Relaxed structures from a DFT study of As on Se's site in free-standing monolayer 2H-WSe2

They can include metastable forms and reference structures, such as a clean host or a free molecule. Learned potentials proposed many of the starting structures, and made any amorphous part.

A slab (AsSe71W36, net moment 1 μB), relaxed in HSE06:
108
Lattice="19.7233 0 0 -9.8616 17.0809 0 0 0 19" pbc="T T F"
Se 0.001 1.893 7.793
Se 3.283 1.894 7.83
Se 6.578 1.895 7.828
Se 9.862 1.896 7.835
Se 13.145 1.894 7.827
Se 16.44 1.893 7.828
Se 4.933 4.743 7.829
Se 8.218 4.743 7.834
Se 11.506 4.743 7.834
Se 14.791 4.743 7.83
Se -1.647 4.756 7.805
Se 1.648 4.757 7.804
Se -3.288 7.598 7.826
Se 0 7.595 7.832
Se 3.289 7.598 7.827
Se 6.576 7.593 7.831
Se 9.862 7.589 7.834
Se 13.148 7.592 7.831
Se -4.93 10.438 7.833
Se -1.644 10.443 7.829
Se 1.644 10.444 7.829
Se 4.93 10.438 7.833
Se 8.217 10.437 7.832
Se 11.507 10.437 7.833
Se -6.573 13.284 7.833
Se -3.285 13.286 7.832
Se 0 13.285 7.834
Se 3.284 13.285 7.832
Se 6.573 13.284 7.832
Se 9.862 13.278 7.824
Se -8.212 16.128 7.824
Se -4.925 16.128 7.826
Se -1.644 16.132 7.836
Se 1.644 16.132 7.835
Se 4.926 16.128 7.826
Se 8.211 16.126 7.821
W -0.004 0.021 9.481
W 6.57 0.002 9.494
W 9.862 -0.001 9.497
W 13.153 0.002 9.494
W 4.936 2.843 9.487
W 8.216 2.844 9.495
W 11.508 2.844 9.495
W 14.787 2.841 9.487
W -1.606 2.858 9.465
W 1.606 2.861 9.467
W -3.279 5.696 9.483
W 0.002 5.676 9.477
W 3.281 5.694 9.483
W 6.573 5.697 9.492
W 9.862 5.69 9.496
W 13.151 5.696 9.492
W -4.931 8.537 9.493
W -1.647 8.547 9.49
W 1.647 8.548 9.489
W 4.932 8.538 9.493
W 8.218 8.54 9.495
W 11.506 8.54 9.495
W -6.572 11.387 9.494
W -3.286 11.389 9.495
W 0 11.385 9.494
W 3.286 11.389 9.494
W 6.573 11.387 9.494
W 9.861 11.385 9.492
W -4.927 14.236 9.493
W -1.643 14.233 9.496
W 1.643 14.233 9.496
W 4.927 14.235 9.493
W 8.226 14.232 9.487
W 11.498 14.231 9.487
W -6.57 17.065 9.486
W 6.573 17.065 9.485
Se 3.258 1.903 11.128
Se 16.466 1.902 11.128
Se -1.634 4.732 11.145
Se 1.635 4.733 11.147
Se 4.924 4.741 11.147
Se 14.8 4.74 11.146
Se 0 7.581 11.139
Se -8.229 16.141 11.145
Se 8.227 16.14 11.147
As 0.001 1.888 11.207
Se 6.569 1.898 11.158
Se 9.862 1.897 11.157
Se 13.154 1.897 11.158
Se 8.215 4.744 11.155
Se 11.509 4.744 11.155
Se -3.283 7.589 11.152
Se 3.284 7.588 11.151
Se 6.574 7.591 11.157
Se 9.862 7.59 11.156
Se 13.15 7.59 11.157
Se -4.93 10.437 11.155
Se -1.643 10.438 11.157
Se 1.644 10.439 11.157
Se 4.93 10.437 11.155
Se 8.217 10.439 11.155
Se 11.506 10.439 11.155
Se -6.578 13.29 11.152
Se -3.287 13.286 11.158
Se 0 13.283 11.157
Se 3.287 13.285 11.158
Se 6.578 13.29 11.151
Se 9.862 13.284 11.153
Se -4.934 16.132 11.157
Se -1.646 16.133 11.156
Se 1.647 16.133 11.156
Se 4.934 16.132 11.155

A slab (AsSe71W36, charge -1), relaxed in r2SCAN+rVV10:
108
Lattice="19.7951 0 0 -9.8975 17.143 0 0 0 19" pbc="T T F"
Se 0.001 1.905 7.803
Se 3.303 1.899 7.822
Se 6.6 1.902 7.831
Se 9.898 1.903 7.835
Se 13.195 1.901 7.831
Se 16.493 1.898 7.822
Se -1.645 4.768 7.822
Se 1.646 4.768 7.823
Se 4.948 4.762 7.828
Se 8.248 4.76 7.834
Se 11.548 4.76 7.834
Se 14.847 4.761 7.829
Se -3.297 7.621 7.831
Se 0.001 7.624 7.828
Se 3.298 7.622 7.831
Se 6.598 7.62 7.834
Se 9.898 7.619 7.835
Se 13.198 7.619 7.834
Se -4.947 10.476 7.835
Se -1.649 10.478 7.834
Se 1.65 10.478 7.834
Se 4.948 10.477 7.834
Se 8.247 10.477 7.834
Se 11.548 10.477 7.834
Se -6.594 13.333 7.831
Se -3.296 13.332 7.834
Se 0 13.333 7.835
Se 3.297 13.333 7.834
Se 6.595 13.333 7.831
Se 9.898 13.334 7.828
Se -8.24 16.192 7.823
Se -4.944 16.188 7.828
Se -1.648 16.189 7.834
Se 1.648 16.189 7.834
Se 4.944 16.187 7.828
Se 8.241 16.191 7.822
W 0.001 0.019 9.48
W 9.897 -0.001 9.499
W -1.633 2.848 9.48
W 1.633 2.848 9.48
W 4.948 2.856 9.489
W 8.248 2.855 9.498
W 11.548 2.854 9.498
W 14.848 2.854 9.489
W -3.296 5.714 9.489
W 0 5.72 9.489
W 3.297 5.714 9.489
W 6.597 5.713 9.496
W 9.898 5.713 9.499
W 13.199 5.713 9.496
W -4.946 8.572 9.498
W -1.647 8.573 9.496
W 1.648 8.573 9.496
W 4.947 8.572 9.498
W 8.248 8.572 9.499
W 11.548 8.572 9.499
W -6.596 11.43 9.498
W -3.298 11.429 9.499
W 0.001 11.429 9.5
W 3.299 11.429 9.499
W 6.597 11.43 9.498
W 9.898 11.431 9.496
W -8.246 14.288 9.489
W -4.946 14.286 9.496
W -1.648 14.285 9.5
W 1.649 14.285 9.5
W 4.947 14.286 9.496
W 8.247 14.288 9.489
W -6.592 17.141 9.489
W -3.298 17.14 9.496
W 3.298 17.14 9.496
W 6.593 17.14 9.488
Se 3.28 1.906 11.149
Se 16.516 1.906 11.148
Se -1.641 4.744 11.149
Se 1.641 4.745 11.149
Se -8.258 16.207 11.148
Se 8.259 16.207 11.148
As 0 1.904 11.197
Se 6.591 1.904 11.159
Se 9.898 1.904 11.163
Se 13.204 1.903 11.159
Se 4.941 4.758 11.155
Se 8.246 4.761 11.162
Se 11.55 4.76 11.162
Se 14.854 4.757 11.155
Se -3.294 7.613 11.159
Se 0.001 7.616 11.16
Se 3.296 7.613 11.159
Se 6.597 7.618 11.162
Se 9.898 7.619 11.163
Se 13.2 7.617 11.161
Se -4.948 10.476 11.163
Se -1.649 10.475 11.163
Se 1.65 10.475 11.163
Se 4.949 10.476 11.163
Se 8.249 10.479 11.162
Se 11.547 10.479 11.161
Se -6.601 13.34 11.159
Se -3.3 13.334 11.163
Se 0 13.333 11.165
Se 3.3 13.334 11.163
Se 6.602 13.34 11.159
Se 9.898 13.342 11.155
Se -4.952 16.192 11.16
Se -1.651 16.191 11.164
Se 1.65 16.19 11.163
Se 4.952 16.192 11.159

A slab (AsSe71W36, charge -1), relaxed in HSE06:
108
Lattice="19.7233 0 0 -9.8616 17.0809 0 0 0 19" pbc="T T F"
Se 0 1.898 7.805
Se 3.292 1.891 7.824
Se 6.576 1.895 7.834
Se 9.861 1.896 7.837
Se 13.147 1.895 7.833
Se 16.432 1.891 7.823
Se 4.93 4.745 7.831
Se 8.218 4.743 7.837
Se 11.506 4.743 7.837
Se 14.793 4.744 7.831
Se -1.639 4.752 7.823
Se 1.64 4.752 7.824
Se -3.285 7.594 7.833
Se 0 7.597 7.83
Se 3.286 7.594 7.833
Se 6.574 7.592 7.837
Se 9.862 7.591 7.838
Se 13.15 7.592 7.837
Se -4.929 10.439 7.837
Se -1.643 10.44 7.836
Se 1.643 10.441 7.836
Se 4.93 10.439 7.837
Se 8.217 10.439 7.837
Se 11.506 10.439 7.837
Se -6.571 13.285 7.834
Se -3.285 13.284 7.836
Se 0 13.285 7.837
Se 3.285 13.284 7.836
Se 6.572 13.285 7.833
Se 9.862 13.286 7.831
Se -8.209 16.132 7.824
Se -4.926 16.13 7.831
Se -1.643 16.13 7.837
Se 1.642 16.13 7.836
Se 4.926 16.129 7.83
Se 8.21 16.131 7.824
W 0 0.016 9.477
W 9.861 -0.001 9.498
W -1.63 2.839 9.476
W 1.63 2.839 9.477
W 4.929 2.845 9.489
W 8.217 2.844 9.497
W 11.506 2.844 9.497
W 14.794 2.845 9.488
W -3.285 5.693 9.488
W 0 5.7 9.487
W 3.285 5.694 9.488
W 6.573 5.693 9.495
W 9.862 5.693 9.498
W 13.151 5.692 9.495
W -4.928 8.541 9.497
W -1.642 8.542 9.495
W 1.642 8.543 9.495
W 4.929 8.541 9.497
W 8.218 8.541 9.498
W 11.506 8.541 9.498
W -6.572 11.389 9.497
W -3.286 11.388 9.498
W 0 11.388 9.498
W 3.287 11.388 9.498
W 6.573 11.389 9.497
W 9.862 11.39 9.495
W -8.216 14.236 9.488
W -4.928 14.235 9.495
W -1.643 14.233 9.498
W 1.643 14.233 9.498
W 4.929 14.234 9.495
W 8.217 14.236 9.488
W -6.569 17.079 9.487
W -3.287 17.079 9.495
W 3.286 17.078 9.495
W 6.569 17.078 9.487
Se 3.267 1.9 11.144
Se 16.456 1.899 11.143
Se -1.635 4.727 11.144
Se 1.634 4.727 11.144
Se -8.229 16.149 11.143
Se 8.229 16.149 11.143
As 0 1.898 11.195
Se 6.567 1.897 11.155
Se 9.862 1.897 11.158
Se 13.156 1.897 11.154
Se 4.923 4.741 11.151
Se 8.216 4.743 11.157
Se 11.508 4.743 11.157
Se 14.801 4.74 11.15
Se -3.282 7.585 11.155
Se 0 7.588 11.154
Se 3.283 7.586 11.155
Se 6.572 7.59 11.157
Se 9.862 7.591 11.158
Se 13.152 7.59 11.157
Se -4.93 10.438 11.158
Se -1.643 10.437 11.158
Se 1.644 10.437 11.158
Se 4.931 10.439 11.158
Se 8.218 10.441 11.157
Se 11.505 10.441 11.157
Se -6.577 13.292 11.155
Se -3.288 13.286 11.159
Se 0 13.285 11.16
Se 3.288 13.286 11.158
Se 6.577 13.292 11.155
Se 9.862 13.294 11.15
Se -4.934 16.134 11.155
Se -1.645 16.132 11.159
Se 1.644 16.132 11.158
Se 4.934 16.133 11.154

A slab (AsSe71W36, charge -2, net moment 1 μB), relaxed in r2SCAN+rVV10:
108
Lattice="19.7951 0 0 -9.8975 17.143 0 0 0 19" pbc="T T F"
Se 0.001 1.906 7.802
Se 3.302 1.9 7.822
Se 6.599 1.903 7.831
Se 9.898 1.905 7.837
Se 13.197 1.903 7.832
Se 16.494 1.9 7.822
Se -1.644 4.767 7.824
Se 1.645 4.767 7.824
Se 4.947 4.761 7.831
Se 8.248 4.761 7.836
Se 11.547 4.762 7.836
Se 14.849 4.761 7.831
Se -3.297 7.621 7.829
Se 0 7.624 7.831
Se 3.298 7.621 7.83
Se 6.596 7.62 7.837
Se 9.898 7.619 7.835
Se 13.2 7.62 7.837
Se -4.947 10.476 7.837
Se -1.648 10.479 7.836
Se 1.649 10.479 7.836
Se 4.948 10.476 7.837
Se 8.247 10.478 7.838
Se 11.549 10.478 7.838
Se -6.595 13.335 7.83
Se -3.298 13.334 7.837
Se 0 13.334 7.836
Se 3.299 13.334 7.837
Se 6.596 13.335 7.831
Se 9.898 13.336 7.83
Se -8.241 16.193 7.825
Se -4.945 16.188 7.83
Se -1.648 16.19 7.837
Se 1.649 16.19 7.837
Se 4.946 16.188 7.829
Se 8.242 16.193 7.825
W 0 0.025 9.48
W 3.305 0.001 9.488
W 6.597 0 9.495
W 9.898 0 9.498
W 13.199 0 9.495
W 16.491 0 9.488
W -1.631 2.845 9.48
W 1.632 2.846 9.48
W 4.946 2.853 9.489
W 8.244 2.856 9.497
W 11.551 2.855 9.497
W 14.85 2.853 9.488
W -3.294 5.716 9.488
W 0.001 5.719 9.488
W 3.294 5.717 9.488
W 6.596 5.713 9.495
W 9.898 5.716 9.498
W 13.2 5.712 9.495
W -4.942 8.57 9.497
W -1.653 8.571 9.495
W 1.653 8.571 9.495
W 4.943 8.57 9.497
W 8.25 8.57 9.498
W 11.546 8.57 9.498
W -6.595 11.435 9.497
W -3.298 11.429 9.498
W 0 11.432 9.499
W 3.299 11.429 9.498
W 6.596 11.435 9.497
W 9.898 11.434 9.495
W -8.246 14.288 9.488
W -4.95 14.286 9.495
W -1.646 14.285 9.499
W 1.647 14.285 9.499
W 4.95 14.287 9.495
W 8.247 14.288 9.489
Se 3.279 1.907 11.147
Se 16.516 1.907 11.147
Se -1.64 4.744 11.145
Se 1.641 4.744 11.146
Se -8.259 16.208 11.145
Se 8.26 16.208 11.145
As 0 1.906 11.198
Se 6.59 1.905 11.157
Se 9.898 1.906 11.158
Se 13.206 1.905 11.157
Se 4.94 4.757 11.15
Se 8.246 4.761 11.158
Se 11.55 4.762 11.157
Se 14.856 4.757 11.151
Se -3.295 7.612 11.159
Se 0 7.616 11.154
Se 3.296 7.612 11.158
Se 6.595 7.618 11.157
Se 9.898 7.619 11.16
Se 13.201 7.618 11.157
Se -4.948 10.476 11.159
Se -1.648 10.475 11.159
Se 1.649 10.475 11.159
Se 4.949 10.476 11.159
Se 8.248 10.48 11.156
Se 11.548 10.48 11.156
Se -6.601 13.341 11.158
Se -3.301 13.336 11.159
Se 0 13.334 11.162
Se 3.302 13.335 11.159
Se 6.602 13.341 11.158
Se 9.898 13.343 11.152
Se -4.953 16.192 11.156
Se -1.651 16.192 11.159
Se 1.652 16.192 11.159
Se 4.953 16.193 11.156

A slab (AsSe71W36, charge +1, net moment 2 μB), relaxed in HSE06:
108
Lattice="19.7233 0 0 -9.8616 17.0809 0 0 0 19" pbc="T T F"
Se 0 1.897 7.772
Se 3.291 1.897 7.823
Se 6.58 1.894 7.828
Se 9.862 1.897 7.838
Se 13.143 1.894 7.828
Se 16.432 1.897 7.822
Se -1.646 4.75 7.819
Se 1.647 4.75 7.819
Se 4.935 4.747 7.83
Se 8.22 4.744 7.833
Se 11.504 4.744 7.833
Se 14.789 4.747 7.83
Se -3.288 7.599 7.828
Se 0 7.597 7.83
Se 3.288 7.599 7.828
Se 6.575 7.592 7.833
Se 9.862 7.591 7.837
Se 13.149 7.592 7.833
Se -4.93 10.438 7.837
Se -1.643 10.441 7.832
Se 1.643 10.441 7.831
Se 4.93 10.438 7.837
Se 8.218 10.436 7.833
Se 11.506 10.436 7.833
Se -6.568 13.281 7.829
Se -3.285 13.284 7.832
Se 0 13.285 7.838
Se 3.285 13.284 7.832
Se 6.569 13.281 7.828
Se 9.862 13.279 7.829
Se -8.216 16.127 7.821
Se -4.926 16.129 7.83
Se -1.642 16.13 7.833
Se 1.642 16.13 7.832
Se 4.926 16.129 7.829
Se 8.216 16.126 7.82
W -0.001 0.043 9.47
W 6.578 -0.001 9.495
W 13.146 -0.001 9.494
W -1.603 2.827 9.467
W 1.603 2.828 9.468
W 4.936 2.845 9.488
W 8.214 2.847 9.497
W 11.509 2.847 9.497
W 14.787 2.844 9.487
W -3.287 5.699 9.487
W 0.001 5.69 9.482
W 3.287 5.699 9.487
W 6.576 5.694 9.495
W 9.862 5.691 9.498
W 13.147 5.694 9.495
W -4.93 8.537 9.497
W -1.646 8.544 9.494
W 1.646 8.544 9.494
W 4.93 8.537 9.497
W 8.216 8.541 9.498
W 11.508 8.541 9.498
W -6.577 11.388 9.497
W -3.284 11.389 9.498
W 0 11.384 9.498
W 3.284 11.388 9.497
W 6.577 11.388 9.497
W 9.862 11.384 9.495
W -8.214 14.23 9.488
W -4.929 14.231 9.495
W -1.646 14.235 9.498
W 1.646 14.235 9.498
W 4.929 14.231 9.494
W 8.215 14.23 9.487
W -6.577 17.079 9.483
W 0 17.077 9.498
W 6.578 17.079 9.483
Se 3.265 1.902 11.136
Se 16.459 1.902 11.136
Se -1.636 4.725 11.138
Se 1.637 4.726 11.139
Se -8.233 16.146 11.139
Se 8.232 16.146 11.14
As 0 1.897 11.228
Se 6.57 1.896 11.159
Se 9.862 1.898 11.158
Se 13.153 1.896 11.159
Se 4.926 4.742 11.151
Se 8.217 4.744 11.161
Se 11.507 4.744 11.161
Se 14.797 4.742 11.151
Se -3.284 7.589 11.159
Se 0 7.583 11.15
Se 3.284 7.589 11.159
Se 6.573 7.59 11.161
Se 9.862 7.591 11.159
Se 13.15 7.589 11.161
Se -4.931 10.438 11.158
Se -1.642 10.437 11.162
Se 1.643 10.437 11.162
Se 4.931 10.438 11.158
Se 8.219 10.439 11.161
Se 11.505 10.439 11.161
Se -6.575 13.288 11.159
Se -3.288 13.286 11.162
Se 0 13.285 11.159
Se 3.288 13.286 11.162
Se 6.575 13.288 11.158
Se 9.862 13.289 11.152
Se -4.937 16.135 11.153
Se -1.645 16.131 11.162
Se 1.645 16.131 11.162
Se 4.938 16.135 11.152

A slab (AsSe71W36, charge +1), relaxed in rev-vdW-DF2:
108
Lattice="19.8263 0 0 -9.9132 17.1701 0 0 0 19" pbc="T T F"
Se -0.007 1.902 7.767
Se 3.306 1.906 7.798
Se 6.617 1.903 7.803
Se 9.911 1.905 7.814
Se 13.215 1.907 7.81
Se 16.527 1.905 7.816
Se -1.661 4.784 7.784
Se 1.654 4.774 7.793
Se 4.955 4.767 7.811
Se 8.26 4.77 7.812
Se 11.566 4.767 7.813
Se 14.862 4.77 7.806
Se -3.305 7.637 7.808
Se -0.001 7.635 7.81
Se 3.304 7.641 7.803
Se 6.61 7.63 7.811
Se 9.91 7.628 7.813
Se 13.215 7.635 7.809
Se -4.957 10.492 7.812
Se -1.651 10.5 7.806
Se 1.656 10.496 7.81
Se 4.954 10.491 7.814
Se 8.259 10.493 7.813
Se 11.568 10.489 7.809
Se 9.911 13.346 7.804
Se -6.605 13.352 7.809
Se -3.297 13.353 7.806
Se 0 13.354 7.814
Se 3.305 13.358 7.814
Se 6.608 13.353 7.811
Se -8.253 16.202 7.788
Se -4.953 16.212 7.809
Se -1.649 16.217 7.811
Se 1.656 16.215 7.815
Se 4.949 16.211 7.803
Se 8.26 16.22 7.816
W 0.036 0.025 9.479
W 6.61 0.001 9.491
W 13.224 0.002 9.496
W 1.612 2.845 9.459
W 4.962 2.848 9.485
W -1.609 2.884 9.475
W 8.258 2.863 9.495
W 11.563 2.858 9.496
W 14.866 2.864 9.49
W -0.01 5.708 9.478
W 3.296 5.733 9.484
W 6.605 5.722 9.492
W 9.914 5.72 9.496
W 13.217 5.73 9.492
W 16.521 5.72 9.483
W -1.654 8.597 9.49
W 1.655 8.588 9.491
W 4.957 8.58 9.495
W 8.26 8.586 9.496
W 11.562 8.583 9.494
W 14.869 8.582 9.492
W -6.61 11.447 9.492
W -3.303 11.448 9.493
W 0.002 11.443 9.495
W 6.604 11.446 9.495
W 9.918 11.442 9.492
W 3.305 11.45 9.496
W -4.946 14.302 9.49
W -1.653 14.311 9.495
W 1.65 14.307 9.497
W 4.96 14.311 9.496
W 8.266 14.303 9.49
W 11.559 14.308 9.484
W -6.623 17.163 9.479
W 0.003 17.167 9.496
W 6.591 17.157 9.49
As -0.008 1.901 11.233
Se 3.276 1.908 11.15
Se 6.606 1.904 11.179
Se 9.91 1.906 11.178
Se 13.222 1.91 11.179
Se 16.549 1.916 11.151
Se 1.64 4.748 11.154
Se -1.65 4.765 11.173
Se 4.945 4.762 11.165
Se 8.257 4.77 11.178
Se 11.569 4.768 11.176
Se 14.871 4.769 11.171
Se -3.3 7.628 11.17
Se -0.002 7.621 11.162
Se 3.3 7.63 11.177
Se 6.608 7.628 11.178
Se 9.911 7.629 11.178
Se 13.217 7.634 11.178
Se -4.957 10.492 11.174
Se -1.652 10.496 11.179
Se 1.654 10.492 11.178
Se 4.955 10.49 11.178
Se 8.261 10.495 11.176
Se 11.568 10.491 11.178
Se -6.61 13.36 11.169
Se -3.301 13.354 11.18
Se -0.002 13.352 11.178
Se 3.306 13.357 11.179
Se 6.614 13.357 11.177
Se 9.914 13.352 11.173
Se -8.263 16.218 11.174
Se -4.965 16.217 11.166
Se -1.654 16.218 11.178
Se 1.657 16.216 11.178
Se 4.956 16.215 11.185
Se 8.28 16.232 11.155

A slab (AsSe71W36, net moment 1 μB), relaxed in rev-vdW-DF2:
108
Lattice="19.8263 0 0 -9.9132 17.1701 0 0 0 19" pbc="T T F"
Se 0.001 1.903 7.774
Se 3.301 1.903 7.807
Se 6.612 1.905 7.807
Se 9.913 1.906 7.814
Se 13.214 1.904 7.807
Se 16.525 1.903 7.806
Se -1.654 4.778 7.79
Se 1.655 4.779 7.789
Se 4.958 4.768 7.808
Se 8.26 4.768 7.813
Se 11.566 4.768 7.813
Se 14.869 4.767 7.809
Se -3.304 7.637 7.806
Se 0 7.634 7.809
Se 3.304 7.637 7.806
Se 6.61 7.632 7.811
Se 9.913 7.629 7.814
Se 13.217 7.632 7.811
Se -4.955 10.492 7.812
Se -1.653 10.497 7.809
Se 1.653 10.497 7.808
Se 4.956 10.492 7.812
Se 8.259 10.492 7.812
Se 11.567 10.493 7.812
Se 9.913 13.349 7.804
Se -6.607 13.354 7.811
Se -3.302 13.355 7.811
Se 0 13.354 7.813
Se 3.301 13.355 7.81
Se 6.607 13.354 7.811
Se -8.256 16.214 7.804
Se -4.952 16.213 7.804
Se -1.653 16.216 7.813
Se 1.652 16.216 7.813
Se 4.952 16.213 7.805
Se 8.255 16.213 7.801
W -0.003 0.022 9.481
W 6.605 0.001 9.492
W 13.22 0.001 9.492
W -1.618 2.864 9.469
W 1.618 2.868 9.47
W 4.959 2.857 9.486
W 8.26 2.859 9.494
W 11.567 2.859 9.494
W 14.867 2.855 9.485
W -3.298 5.726 9.482
W 0.001 5.712 9.478
W 3.299 5.725 9.482
W 6.606 5.725 9.491
W 9.913 5.72 9.495
W 13.22 5.725 9.491
W -4.955 8.583 9.493
W -1.654 8.591 9.489
W 1.653 8.591 9.489
W 4.956 8.583 9.492
W 8.261 8.585 9.494
W 11.565 8.585 9.494
W -6.606 11.447 9.493
W -3.304 11.449 9.493
W 0 11.445 9.493
W 3.304 11.449 9.493
W 6.606 11.447 9.493
W 9.913 11.446 9.492
W -4.953 14.309 9.492
W -1.651 14.308 9.495
W 1.651 14.308 9.494
W 4.952 14.308 9.491
W 8.267 14.308 9.486
W 11.56 14.307 9.486
W -6.604 17.158 9.485
W 0 17.168 9.495
W 6.606 17.159 9.484
As 0.001 1.901 11.226
Se 3.277 1.911 11.151
Se 6.603 1.907 11.175
Se 9.914 1.906 11.176
Se 13.223 1.907 11.175
Se 16.549 1.911 11.151
Se -1.643 4.755 11.162
Se 1.644 4.756 11.164
Se 4.949 4.765 11.166
Se 8.257 4.769 11.174
Se 11.569 4.769 11.174
Se 14.878 4.764 11.165
Se -3.3 7.628 11.171
Se 0 7.622 11.162
Se 3.3 7.628 11.17
Se 6.608 7.631 11.175
Se 9.913 7.629 11.175
Se 13.219 7.63 11.175
Se -4.955 10.492 11.174
Se -1.652 10.493 11.175
Se 1.652 10.493 11.175
Se 4.955 10.492 11.174
Se 8.26 10.494 11.174
Se 11.566 10.495 11.174
Se -6.612 13.36 11.171
Se -3.304 13.356 11.176
Se 0 13.353 11.176
Se 3.304 13.355 11.176
Se 6.612 13.36 11.17
Se 9.913 13.356 11.171
Se -8.272 16.228 11.163
Se -4.959 16.216 11.175
Se -1.655 16.217 11.175
Se 1.655 16.217 11.175
Se 4.96 16.217 11.173
Se 8.27 16.226 11.165

A slab (AsSe71W36, charge -1), relaxed in rev-vdW-DF2:
108
Lattice="19.8263 0 0 -9.9132 17.1701 0 0 0 19" pbc="T T F"
Se 0 1.908 7.784
Se 3.307 1.902 7.802
Se 6.61 1.905 7.811
Se 9.913 1.906 7.814
Se 13.216 1.904 7.811
Se 16.519 1.901 7.802
Se -1.648 4.775 7.802
Se 1.648 4.775 7.803
Se 4.955 4.769 7.808
Se 8.261 4.768 7.815
Se 11.566 4.768 7.815
Se 14.871 4.768 7.809
Se -3.302 7.633 7.811
Se 0 7.636 7.807
Se 3.303 7.634 7.811
Se 6.608 7.632 7.815
Se 9.913 7.631 7.816
Se 13.219 7.631 7.815
Se -4.955 10.493 7.814
Se -1.651 10.495 7.813
Se 1.652 10.495 7.813
Se 4.955 10.494 7.814
Se 8.26 10.494 7.814
Se 11.566 10.494 7.815
Se -6.605 13.355 7.81
Se -3.302 13.354 7.813
Se 0 13.354 7.814
Se 3.302 13.354 7.813
Se 6.605 13.355 7.81
Se 9.914 13.357 7.808
Se -8.254 16.218 7.803
Se -4.952 16.214 7.807
Se -1.651 16.214 7.813
Se 1.65 16.214 7.813
Se 4.952 16.213 7.807
Se 8.254 16.217 7.803
W 0 0.02 9.476
W -1.635 2.852 9.477
W 1.635 2.853 9.477
W 4.955 2.86 9.485
W 8.26 2.859 9.494
W 11.566 2.858 9.494
W 14.871 2.859 9.485
W -3.301 5.723 9.485
W -0.001 5.73 9.485
W 3.301 5.723 9.485
W 6.606 5.722 9.492
W 9.913 5.722 9.495
W 13.22 5.722 9.492
W -4.953 8.586 9.494
W -1.65 8.587 9.492
W 1.65 8.587 9.492
W 4.954 8.586 9.494
W 8.26 8.586 9.495
W 11.567 8.586 9.495
W -6.606 11.449 9.494
W -3.303 11.447 9.495
W 0 11.448 9.495
W 3.303 11.448 9.495
W 6.607 11.449 9.494
W 9.913 11.45 9.492
W -8.259 14.312 9.485
W -4.953 14.309 9.492
W -1.651 14.308 9.495
W 1.651 14.308 9.495
W 4.953 14.309 9.492
W 8.26 14.311 9.485
W -6.602 17.168 9.485
W -3.304 17.167 9.492
W -0.001 17.168 9.495
W 3.303 17.167 9.492
W 6.603 17.167 9.484
As 0 1.908 11.216
Se 3.284 1.909 11.161
Se 6.601 1.907 11.171
Se 9.913 1.907 11.175
Se 13.225 1.906 11.171
Se 16.542 1.909 11.161
Se -1.643 4.752 11.162
Se 1.642 4.752 11.161
Se 4.948 4.765 11.167
Se 8.258 4.768 11.173
Se 11.568 4.768 11.173
Se 14.878 4.764 11.167
Se -3.299 7.625 11.171
Se 0 7.628 11.172
Se 3.3 7.626 11.171
Se 6.606 7.63 11.173
Se 9.913 7.631 11.175
Se 13.221 7.63 11.173
Se -4.956 10.493 11.175
Se -1.651 10.492 11.175
Se 1.652 10.492 11.175
Se 4.956 10.494 11.175
Se 8.261 10.497 11.174
Se 11.565 10.497 11.173
Se -6.611 13.362 11.171
Se -3.305 13.355 11.175
Se 0 13.354 11.177
Se 3.305 13.356 11.175
Se 6.611 13.362 11.171
Se 9.914 13.365 11.167
Se -8.271 16.234 11.16
Se -4.96 16.218 11.172
Se -1.654 16.216 11.175
Se 1.653 16.216 11.175
Se 4.959 16.217 11.171
Se 8.272 16.234 11.161
